Relaxed structures from a DFT study of the etch step (*N)SiF3 + *Si-F → *N-*Si + SiF4(g), where the two that stay were already bonded before the step (SiF4 leaving, with a neighbour's F; once the site has reacted with 2 HF) on β-Si3N4(0001) with 6.0 F and 6.0 NH per nm²

They can include metastable forms and reference structures, such as a clean host or a free molecule. Learned potentials proposed many of the starting structures, and made any amorphous part.

A slab (F7H29N60Si44), relaxed in r2SCAN+rVV10 with the first 60 atoms held:
140
Lattice="13.1581 0 0 -6.5791 11.3953 0 0 0 25" pbc="T T F"
H 10.91 0.98 6
H 6.86 1.36 6
H 1.97 1.46 6
H 4.33 4.77 6
H 0.28 5.16 6
H 8.55 5.26 6
H -2.25 8.57 6
H 6.86 8.96 6
H 1.97 9.06 6
H 4.55 1.87 6.36
H -0.66 2.73 6.36
H 9.27 3 6.36
H -2.03 5.66 6.36
H 5.92 6.52 6.36
H 2.69 6.8 6.36
H 4.55 9.46 6.36
H -0.66 10.32 6.36
H -3.89 10.6 6.36
N 8.77 0 7.2
Si 10.49 0.21 7.2
Si 7.73 1.38 7.2
Si 1.52 2.21 7.2
N -0.2 2.39 7.2
N 4.61 2.43 7.2
N 8.75 2.78 7.2
N 2.19 3.8 7.2
Si 3.91 4.01 7.2
Si 1.15 5.18 7.2
Si 8.1 6.01 7.2
N -1.97 6.22 7.2
N 6.38 6.19 7.2
N 2.17 6.58 7.2
N 8.768 7.6 7.2
Si -2.67 7.81 7.2
Si 7.73 8.98 7.2
Si 1.52 9.8 7.2
N -0.2 9.99 7.2
N 4.61 10.02 7.2
N -4.41 10.38 7.2
N 4.39 0 8.65
N 10.98 1.02 8.65
N 1.97 1.37 8.65
N 6.78 1.41 8.65
Si 5.06 1.59 8.65
Si -1.15 2.42 8.65
Si 9.25 3.59 8.65
N -2.19 3.8 8.65
N 4.41 4.82 8.65
N 0.2 5.2 8.65
N 8.55 5.17 8.65
Si -1.52 5.39 8.65
Si 5.43 6.22 8.65
Si 2.67 7.38 8.65
N 4.39 7.6 8.65
N -2.17 8.62 8.65
N 1.97 8.97 8.65
N 6.78 9 8.65
Si 5.06 9.19 8.65
Si -1.15 10.02 8.65
Si -3.91 11.18 8.65
N 8.772 0.022 10.1
Si 10.491 0.215 10.1
Si 7.737 1.403 10.093
Si 1.498 2.194 10.104
N -0.224 2.407 10.112
N 4.618 2.411 10.1
N 8.75 2.807 10.108
N 2.193 3.791 10.138
Si 3.903 3.99 10.06
Si 1.147 5.182 10.125
Si 8.076 5.995 10.101
N -1.947 6.218 10.108
N 6.343 6.165 10.12
N 2.165 6.598 10.111
N 8.765 7.577 10.106
Si -2.675 7.795 10.089
Si 7.743 8.967 10.088
Si 1.516 9.83 10.083
N -0.214 9.982 10.105
N 4.618 10.019 10.103
N -4.364 10.336 10.084
N 1.997 1.314 11.462
N 6.785 1.399 11.54
N 4.335 4.804 11.528
N -2.225 8.622 11.537
N 2.02 9.044 11.521
N 6.791 8.982 11.535
Si -3.898 11.164 11.549
N 10.952 1.04 11.551
Si 5.071 1.569 11.56
Si -1.156 2.424 11.593
Si 9.245 3.611 11.576
N 0.229 5.169 11.594
N 8.535 5.19 11.555
Si -1.493 5.391 11.582
Si 5.388 6.186 11.585
Si 2.648 7.439 11.563
Si 5.07 9.187 11.565
Si -1.154 9.981 11.571
N -2.199 3.813 11.65
N 4.38 7.593 11.671
N -2.179 11.375 11.676
H 1.343 1.465 12.243
Si 3.594 3.849 12.742
N 4.534 2.478 12.935
N -2.012 6.293 12.941
N -0.139 9.921 12.947
N 4.594 10.094 12.939
Si 10.445 0.227 12.976
Si 7.717 1.373 12.988
N -0.15 2.262 12.962
N 8.694 2.753 12.954
Si 8.091 6.013 12.997
N 6.387 6.125 12.984
N 2.027 6.712 12.961
Si -2.724 7.819 12.975
Si 7.716 8.968 12.983
Si 1.548 9.827 12.978
N -4.47 10.358 12.96
N 8.754 0.019 13.126
Si 1.149 5.269 13.09
N 8.736 7.6 13.138
H 0.63 2.881 13.186
N 2.178 4.003 13.47
H 4.261 1.884 13.709
H -0.595 1.965 13.817
H 9.151 3.027 13.815
H -1.932 5.788 13.815
H 5.974 6.589 13.786
H 2.499 6.998 13.809
H 4.607 9.571 13.805
H -0.609 10.135 13.817
H -3.901 10.525 13.782
F 6.741 1.351 14.245
F -2.271 8.677 14.245
F 6.742 8.931 14.248
F 10.908 1.028 14.28
F 8.595 5.207 14.275
F 0.105 5.345 14.297
F 2.066 9.063 14.28

A slab (F7H29N60Si44), relaxed in r2SCAN+rVV10 with the first 60 atoms held:
140
Lattice="13.1581 0 0 -6.5791 11.3953 0 0 0 25" pbc="T T F"
H 10.91 0.98 6
H 6.86 1.36 6
H 1.97 1.46 6
H 4.33 4.77 6
H 0.28 5.16 6
H 8.55 5.26 6
H -2.25 8.57 6
H 6.86 8.96 6
H 1.97 9.06 6
H 4.55 1.87 6.36
H -0.66 2.73 6.36
H 9.27 3 6.36
H -2.03 5.66 6.36
H 5.92 6.52 6.36
H 2.69 6.8 6.36
H 4.55 9.46 6.36
H -0.66 10.32 6.36
H -3.89 10.6 6.36
N 8.77 0 7.2
Si 10.49 0.21 7.2
Si 7.73 1.38 7.2
Si 1.52 2.21 7.2
N -0.2 2.39 7.2
N 4.61 2.43 7.2
N 8.75 2.78 7.2
N 2.19 3.8 7.2
Si 3.91 4.01 7.2
Si 1.15 5.18 7.2
Si 8.1 6.01 7.2
N -1.97 6.22 7.2
N 6.38 6.19 7.2
N 2.17 6.58 7.2
N 8.768 7.6 7.2
Si -2.67 7.81 7.2
Si 7.73 8.98 7.2
Si 1.52 9.8 7.2
N -0.2 9.99 7.2
N 4.61 10.02 7.2
N -4.41 10.38 7.2
N 4.39 0 8.65
N 10.98 1.02 8.65
N 1.97 1.37 8.65
N 6.78 1.41 8.65
Si 5.06 1.59 8.65
Si -1.15 2.42 8.65
Si 9.25 3.59 8.65
N -2.19 3.8 8.65
N 4.41 4.82 8.65
N 0.2 5.2 8.65
N 8.55 5.17 8.65
Si -1.52 5.39 8.65
Si 5.43 6.22 8.65
Si 2.67 7.38 8.65
N 4.39 7.6 8.65
N -2.17 8.62 8.65
N 1.97 8.97 8.65
N 6.78 9 8.65
Si 5.06 9.19 8.65
Si -1.15 10.02 8.65
Si -3.91 11.18 8.65
N 8.772 0.012 10.094
Si 10.489 0.204 10.093
Si 7.744 1.396 10.089
Si 1.489 2.203 10.101
N -0.231 2.394 10.105
N 4.632 2.412 10.102
N 8.756 2.805 10.109
N 2.197 3.789 10.138
Si 3.908 3.986 10.062
Si 1.152 5.18 10.12
Si 8.082 6.004 10.098
N -1.941 6.218 10.112
N 6.352 6.182 10.114
N 2.17 6.594 10.108
N 8.77 7.588 10.106
Si -2.668 7.795 10.092
Si 7.74 8.977 10.093
Si 1.514 9.822 10.086
N -0.217 9.981 10.107
N 4.619 10.012 10.103
N -4.39 10.372 10.102
N 10.955 1.025 11.535
N 2.006 1.342 11.47
N 6.8 1.382 11.535
N 4.372 4.808 11.515
N -2.224 8.627 11.539
N 2.016 9.029 11.524
N 6.79 8.98 11.541
Si 5.09 1.565 11.556
Si -1.17 2.419 11.582
Si 9.248 3.612 11.577
N 0.241 5.152 11.583
N 8.541 5.193 11.552
Si -1.473 5.392 11.584
Si 5.401 6.201 11.578
Si 2.637 7.419 11.575
Si 5.066 9.185 11.57
Si -1.151 9.984 11.577
Si -3.904 11.181 11.571
N -2.193 3.816 11.668
N 4.374 7.591 11.683
N -2.179 11.377 11.695
H 1.942 1.909 12.314
Si 3.7 3.886 12.782
N 4.602 2.484 12.935
N -1.989 6.3 12.944
N 4.608 10.1 12.943
Si 10.46 0.236 12.982
Si 7.728 1.361 12.984
N -0.21 2.405 12.981
N 8.697 2.749 12.952
Si 8.097 6.013 12.996
N 6.393 6.13 12.984
N 2.01 6.66 12.958
Si -2.715 7.819 12.976
Si 7.718 8.963 12.986
Si 1.557 9.822 12.979
N -0.132 9.923 12.951
N -4.474 10.362 12.98
N 8.767 0.012 13.123
Si 1.177 5.17 13.075
N 8.745 7.6 13.137
H 0.223 1.545 13.284
N 2.276 3.975 13.494
H 4.379 1.912 13.741
H -0.565 2.901 13.785
H 9.159 3.013 13.813
H -1.892 5.805 13.821
H 5.985 6.617 13.775
H 2.501 6.925 13.804
H 4.607 9.574 13.807
H -0.597 10.153 13.82
H -3.871 10.483 13.786
F 6.757 1.336 14.246
F -2.269 8.681 14.246
F 10.912 1.026 14.287
F 0.101 5.202 14.264
F 8.603 5.205 14.271
F 6.744 8.915 14.252
F 2.077 9.044 14.271

A slab (F7H29N60Si44), relaxed in r2SCAN+rVV10 with the first 60 atoms held:
140
Lattice="13.1581 0 0 -6.5791 11.3953 0 0 0 25" pbc="T T F"
H 10.91 0.98 6
H 6.86 1.36 6
H 1.97 1.46 6
H 4.33 4.77 6
H 0.28 5.16 6
H 8.55 5.26 6
H -2.25 8.57 6
H 6.86 8.96 6
H 1.97 9.06 6
H 4.55 1.87 6.36
H -0.66 2.73 6.36
H 9.27 3 6.36
H -2.03 5.66 6.36
H 5.92 6.52 6.36
H 2.69 6.8 6.36
H 4.55 9.46 6.36
H -0.66 10.32 6.36
H -3.89 10.6 6.36
N 8.77 0 7.2
Si 10.49 0.21 7.2
Si 7.73 1.38 7.2
Si 1.52 2.21 7.2
N -0.2 2.39 7.2
N 4.61 2.43 7.2
N 8.75 2.78 7.2
N 2.19 3.8 7.2
Si 3.91 4.01 7.2
Si 1.15 5.18 7.2
Si 8.1 6.01 7.2
N -1.97 6.22 7.2
N 6.38 6.19 7.2
N 2.17 6.58 7.2
N 8.768 7.6 7.2
Si -2.67 7.81 7.2
Si 7.73 8.98 7.2
Si 1.52 9.8 7.2
N -0.2 9.99 7.2
N 4.61 10.02 7.2
N -4.41 10.38 7.2
N 4.39 0 8.65
N 10.98 1.02 8.65
N 1.97 1.37 8.65
N 6.78 1.41 8.65
Si 5.06 1.59 8.65
Si -1.15 2.42 8.65
Si 9.25 3.59 8.65
N -2.19 3.8 8.65
N 4.41 4.82 8.65
N 0.2 5.2 8.65
N 8.55 5.17 8.65
Si -1.52 5.39 8.65
Si 5.43 6.22 8.65
Si 2.67 7.38 8.65
N 4.39 7.6 8.65
N -2.17 8.62 8.65
N 1.97 8.97 8.65
N 6.78 9 8.65
Si 5.06 9.19 8.65
Si -1.15 10.02 8.65
Si -3.91 11.18 8.65
N 8.78 0.002 10.1
Si 10.496 0.2 10.097
Si 7.742 1.384 10.09
Si 1.505 2.206 10.103
N -0.223 2.395 10.11
N 4.64 2.413 10.108
N 8.751 2.797 10.103
N 2.205 3.799 10.126
Si 3.931 3.995 10.116
Si 1.171 5.175 10.059
Si 8.086 6.011 10.093
N -1.938 6.218 10.111
N 6.357 6.184 10.112
N 2.172 6.592 10.099
N -4.38 7.595 10.106
Si -2.662 7.798 10.096
Si 7.743 8.981 10.094
Si 1.514 9.815 10.088
N -0.213 9.981 10.103
N 4.627 10.007 10.111
N -4.395 10.381 10.106
N 10.963 1.023 11.543
N 2.019 1.362 11.483
N 6.804 1.355 11.534
N 0.228 5.143 11.512
N 8.575 5.204 11.538
N -2.178 8.601 11.548
N 1.998 9.002 11.529
N 6.805 8.971 11.548
Si 5.087 1.573 11.572
Si -1.17 2.424 11.579
Si 9.235 3.606 11.565
N 4.384 4.797 11.58
Si -1.49 5.379 11.573
Si 5.412 6.184 11.585
Si 2.655 7.414 11.56
Si 5.084 9.174 11.577
Si -1.143 9.991 11.577
Si -3.9 11.192 11.574
N 10.949 3.813 11.653
N 4.378 7.583 11.682
N -2.175 11.373 11.685
H 2.206 2.012 12.257
Si 1.387 4.996 12.751
N 8.688 2.742 12.941
N 6.451 6.182 12.948
N 2.043 6.547 12.926
N 4.62 10.085 12.949
Si 10.474 0.219 12.984
Si 7.733 1.343 12.979
N 4.645 2.461 12.957
N -0.273 2.557 13.019
Si 8.129 6.024 12.979
N -1.912 6.275 12.984
Si -2.659 7.808 12.992
Si 7.749 8.945 12.99
Si 1.563 9.81 12.984
N -0.124 9.934 12.953
N -4.45 10.347 12.971
Si 3.904 3.985 13.069
N -4.354 7.592 13.139
N 2.204 11.39 13.129
H 0.515 1.963 13.217
N 2.26 3.777 13.336
H 2.626 6.664 13.748
H 4.586 1.891 13.792
H -0.847 2.637 13.846
H 9.106 3.041 13.813
H -2.128 5.68 13.776
H 5.978 6.354 13.825
H 4.639 9.562 13.816
H -0.585 10.204 13.813
H -3.868 10.5 13.787
F 8.645 5.198 14.246
F 2.078 8.982 14.243
F 10.924 1.021 14.288
F 6.793 1.309 14.265
F 4.525 4.823 14.29
F -2.215 8.666 14.263
F 6.792 8.912 14.264

A slab (F7H29N60Si44), relaxed in r2SCAN+rVV10 with the first 60 atoms held:
140
Lattice="13.1581 0 0 -6.5791 11.3953 0 0 0 25" pbc="T T F"
H 10.91 0.98 6
H 6.86 1.36 6
H 1.97 1.46 6
H 4.33 4.77 6
H 0.28 5.16 6
H 8.55 5.26 6
H -2.25 8.57 6
H 6.86 8.96 6
H 1.97 9.06 6
H 4.55 1.87 6.36
H -0.66 2.73 6.36
H 9.27 3 6.36
H -2.03 5.66 6.36
H 5.92 6.52 6.36
H 2.69 6.8 6.36
H 4.55 9.46 6.36
H -0.66 10.32 6.36
H -3.89 10.6 6.36
N 8.77 0 7.2
Si 10.49 0.21 7.2
Si 7.73 1.38 7.2
Si 1.52 2.21 7.2
N -0.2 2.39 7.2
N 4.61 2.43 7.2
N 8.75 2.78 7.2
N 2.19 3.8 7.2
Si 3.91 4.01 7.2
Si 1.15 5.18 7.2
Si 8.1 6.01 7.2
N -1.97 6.22 7.2
N 6.38 6.19 7.2
N 2.17 6.58 7.2
N 8.768 7.6 7.2
Si -2.67 7.81 7.2
Si 7.73 8.98 7.2
Si 1.52 9.8 7.2
N -0.2 9.99 7.2
N 4.61 10.02 7.2
N -4.41 10.38 7.2
N 4.39 0 8.65
N 10.98 1.02 8.65
N 1.97 1.37 8.65
N 6.78 1.41 8.65
Si 5.06 1.59 8.65
Si -1.15 2.42 8.65
Si 9.25 3.59 8.65
N -2.19 3.8 8.65
N 4.41 4.82 8.65
N 0.2 5.2 8.65
N 8.55 5.17 8.65
Si -1.52 5.39 8.65
Si 5.43 6.22 8.65
Si 2.67 7.38 8.65
N 4.39 7.6 8.65
N -2.17 8.62 8.65
N 1.97 8.97 8.65
N 6.78 9 8.65
Si 5.06 9.19 8.65
Si -1.15 10.02 8.65
Si -3.91 11.18 8.65
N 8.772 0.022 10.101
Si 10.491 0.215 10.1
Si 7.737 1.403 10.094
Si 1.498 2.194 10.104
N -0.224 2.407 10.112
N 4.618 2.411 10.1
N 8.75 2.807 10.108
N 2.192 3.791 10.139
Si 3.903 3.99 10.06
Si 1.147 5.182 10.125
Si 8.076 5.995 10.101
N -1.947 6.218 10.108
N 6.343 6.165 10.12
N 2.165 6.598 10.11
N 8.766 7.576 10.108
Si -2.674 7.795 10.089
Si 7.743 8.967 10.088
Si 1.516 9.83 10.083
N -0.214 9.983 10.105
N 4.618 10.019 10.103
N -4.364 10.336 10.084
N 1.997 1.314 11.462
N 6.785 1.4 11.54
N 4.335 4.804 11.528
N -2.225 8.622 11.537
N 2.02 9.044 11.521
N 6.791 8.983 11.535
Si -3.898 11.164 11.548
N 10.952 1.039 11.55
Si 5.07 1.569 11.56
Si -1.156 2.424 11.593
Si 9.245 3.611 11.576
N 0.229 5.169 11.594
N 8.535 5.19 11.555
Si -1.493 5.391 11.582
Si 5.388 6.186 11.585
Si 2.648 7.439 11.563
Si 5.07 9.187 11.565
Si -1.154 9.981 11.571
N -2.199 3.813 11.65
N 4.38 7.593 11.671
N -2.179 11.375 11.676
H 1.344 1.465 12.244
Si 3.594 3.849 12.742
N 4.534 2.478 12.935
N -2.013 6.293 12.941
N -0.139 9.922 12.947
N 4.593 10.094 12.939
Si 10.445 0.227 12.977
Si 7.717 1.373 12.988
N -0.15 2.263 12.962
N 8.695 2.753 12.954
Si 8.091 6.013 12.997
N 6.387 6.125 12.984
N 2.028 6.712 12.961
Si -2.724 7.819 12.976
Si 7.716 8.968 12.983
Si 1.548 9.827 12.978
N -4.47 10.358 12.96
N 8.754 0.019 13.126
Si 1.149 5.269 13.09
N 8.736 7.6 13.138
H 0.63 2.881 13.186
N 2.178 4.003 13.47
H 4.261 1.884 13.709
H -0.595 1.967 13.818
H 9.153 3.025 13.815
H -1.935 5.787 13.815
H 5.974 6.589 13.786
H 2.501 6.996 13.808
H 4.604 9.57 13.805
H -0.61 10.135 13.818
H -3.9 10.524 13.781
F 6.741 1.351 14.245
F -2.271 8.677 14.245
F 6.742 8.931 14.248
F 10.908 1.029 14.28
F 8.595 5.207 14.275
F 0.105 5.345 14.297
F 2.066 9.063 14.279

A slab (F7H29N60Si44), relaxed in r2SCAN+rVV10 with the first 60 atoms held:
140
Lattice="13.1581 0 0 -6.5791 11.3953 0 0 0 25" pbc="T T F"
H 10.91 0.98 6
H 6.86 1.36 6
H 1.97 1.46 6
H 4.33 4.77 6
H 0.28 5.16 6
H 8.55 5.26 6
H -2.25 8.57 6
H 6.86 8.96 6
H 1.97 9.06 6
H 4.55 1.87 6.36
H -0.66 2.73 6.36
H 9.27 3 6.36
H -2.03 5.66 6.36
H 5.92 6.52 6.36
H 2.69 6.8 6.36
H 4.55 9.46 6.36
H -0.66 10.32 6.36
H -3.89 10.6 6.36
N 8.77 0 7.2
Si 10.49 0.21 7.2
Si 7.73 1.38 7.2
Si 1.52 2.21 7.2
N -0.2 2.39 7.2
N 4.61 2.43 7.2
N 8.75 2.78 7.2
N 2.19 3.8 7.2
Si 3.91 4.01 7.2
Si 1.15 5.18 7.2
Si 8.1 6.01 7.2
N -1.97 6.22 7.2
N 6.38 6.19 7.2
N 2.17 6.58 7.2
N 8.768 7.6 7.2
Si -2.67 7.81 7.2
Si 7.73 8.98 7.2
Si 1.52 9.8 7.2
N -0.2 9.99 7.2
N 4.61 10.02 7.2
N -4.41 10.38 7.2
N 4.39 0 8.65
N 10.98 1.02 8.65
N 1.97 1.37 8.65
N 6.78 1.41 8.65
Si 5.06 1.59 8.65
Si -1.15 2.42 8.65
Si 9.25 3.59 8.65
N -2.19 3.8 8.65
N 4.41 4.82 8.65
N 0.2 5.2 8.65
N 8.55 5.17 8.65
Si -1.52 5.39 8.65
Si 5.43 6.22 8.65
Si 2.67 7.38 8.65
N 4.39 7.6 8.65
N -2.17 8.62 8.65
N 1.97 8.97 8.65
N 6.78 9 8.65
Si 5.06 9.19 8.65
Si -1.15 10.02 8.65
Si -3.91 11.18 8.65
N 8.772 0.012 10.094
Si 10.489 0.204 10.093
Si 7.744 1.396 10.089
Si 1.489 2.203 10.101
N -0.231 2.394 10.105
N 4.633 2.412 10.102
N 8.755 2.805 10.109
N 2.197 3.79 10.138
Si 3.908 3.987 10.063
Si 1.152 5.18 10.12
Si 8.082 6.004 10.098
N -1.942 6.218 10.112
N 6.352 6.182 10.114
N 2.17 6.594 10.108
N 8.77 7.589 10.108
Si -2.668 7.795 10.092
Si 7.74 8.977 10.093
Si 1.514 9.822 10.086
N -0.217 9.981 10.107
N 4.619 10.012 10.103
N -4.39 10.372 10.102
N 10.954 1.025 11.535
N 2.006 1.342 11.47
N 6.8 1.382 11.535
N 4.372 4.808 11.515
N -2.224 8.627 11.539
N 2.016 9.028 11.524
N 6.79 8.98 11.541
Si 5.09 1.565 11.556
Si -1.17 2.418 11.582
Si 9.248 3.612 11.577
N 0.241 5.153 11.582
N 8.541 5.193 11.552
Si -1.474 5.392 11.584
Si 5.401 6.201 11.578
Si 2.638 7.418 11.575
Si 5.066 9.185 11.57
Si -1.151 9.984 11.577
Si -3.903 11.181 11.57
N -2.193 3.816 11.668
N 4.374 7.591 11.683
N -2.179 11.378 11.695
H 1.944 1.91 12.314
Si 3.699 3.885 12.782
N 4.602 2.484 12.935
N -1.989 6.3 12.944
N 4.608 10.1 12.943
Si 10.46 0.236 12.982
Si 7.728 1.361 12.984
N -0.21 2.406 12.981
N 8.696 2.749 12.952
Si 8.098 6.014 12.996
N 6.394 6.132 12.984
N 2.011 6.658 12.958
Si -2.715 7.819 12.976
Si 7.718 8.964 12.986
Si 1.557 9.821 12.979
N -0.132 9.922 12.951
N -4.474 10.363 12.98
N 8.767 0.011 13.124
Si 1.177 5.169 13.074
N 8.746 7.6 13.138
H 0.226 1.547 13.281
N 2.274 3.972 13.492
H 4.38 1.912 13.741
H -0.571 2.895 13.786
H 9.156 3.016 13.813
H -1.89 5.806 13.821
H 5.989 6.622 13.774
H 2.503 6.922 13.803
H 4.607 9.574 13.807
H -0.598 10.151 13.82
H -3.872 10.486 13.787
F 6.756 1.336 14.246
F -2.268 8.681 14.246
F 10.912 1.026 14.287
F 0.101 5.203 14.264
F 8.605 5.205 14.271
F 6.745 8.915 14.252
F 2.077 9.043 14.27
